Relaxed structures: AlAs0.75Sb0.25/In0.75Al0.25As on InP(001)

Each layer is strained to the substrate's lattice, and an alloy is one quasirandom cell.

A superlattice of the two layers (Al29As42In19Sb6), relaxed in r2SCAN:
96
Lattice="8.3226 0 0 0 8.3226 0 0 0 35.2981" pbc="T T T"
Al 0.004 0.024 0.736
Al 0.093 4.14 0.683
Al 4.064 4.166 0.735
Al 4.162 8.32 0.805
As 2.055 0.02 2.127
As 2.055 4.14 2.149
As 6.273 0.024 2.167
Sb 6.263 4.15 2.186
Al 2.068 2.069 3.54
Al 1.989 6.25 3.455
Al 6.366 6.354 3.613
Al 6.254 1.984 3.686
As 0.057 2.063 4.995
As 4.104 2.06 4.977
As 0.075 6.261 5.003
Sb 4.12 6.257 4.986
Al 0.125 0.008 6.384
Al 4.051 4.055 6.436
Al 0.107 4.155 6.363
Al 4.034 0.101 6.459
As 2.06 0.018 7.892
Sb 6.258 0.017 7.874
As 2.06 4.146 7.889
Sb 6.258 4.147 7.878
Al 2.063 2.066 9.273
Al 2.078 6.262 9.253
Al 6.24 6.246 9.449
Al 6.256 2.08 9.475
As 0.063 2.058 10.724
As 4.099 2.066 10.717
As 0.06 6.271 10.722
As 4.098 6.264 10.715
Al 0.123 4.151 12.02
Al 4.033 4.165 12.044
Al 0.036 0.02 12.131
Al 4.124 0.004 12.124
As 2.082 0.021 13.535
As 6.241 0.032 13.473
As 2.062 4.147 13.511
Sb 6.254 4.154 13.457
Al 2.003 6.24 14.845
Al 2.087 2.091 14.927
Al 6.333 6.348 14.897
Al 6.228 2.003 14.98
As 0.012 2.058 16.276
As 4.144 2.156 16.339
As 0.02 6.266 16.282
Sb 4.153 6.167 16.35
In 0.033 0.004 17.901
In 4.131 0.083 17.933
Al 4.16 4.055 17.907
In 8.319 4.155 17.855
As 6.141 4.134 19.343
As 6.243 0.01 19.438
As 2.178 4.144 19.355
As 2.082 0 19.507
In 2.123 2.113 21.007
In 6.203 2.096 20.985
In 2.15 6.197 21.012
In 6.178 6.214 20.951
As 8.316 2.093 22.48
As 8.3 6.224 22.466
As 4.171 2.082 22.647
As 4.195 6.233 22.679
Al 4.181 0.014 24.017
In 8.294 0.002 24.027
Al 4.183 4.141 24.017
In 8.291 4.156 24.037
As 2.184 4.161 25.416
As 2.191 8.317 25.439
As 6.12 0.096 25.535
As 6.128 4.061 25.514
In 2.137 2.093 26.999
Al 6.183 2.097 26.992
In 2.148 6.225 27.001
In 6.182 6.225 26.993
As 8.219 2.087 28.372
As 4.269 2.184 28.546
As 0 6.239 28.471
As 4.169 6.138 28.647
In 4.197 0.022 30.038
In 8.287 0.028 29.99
In 8.307 4.136 30.012
Al 4.181 4.139 30.055
As 2.068 0.017 31.522
As 2.175 4.139 31.481
As 6.151 4.16 31.521
As 6.255 8.321 31.62
In 2.11 2.075 33.095
In 6.218 2.108 33.14
In 2.096 6.245 33.066
In 6.232 6.212 33.148
As 0.021 2.078 34.659
As 4.145 2.066 34.739
As 0.03 6.245 34.69
As 4.135 6.258 34.722
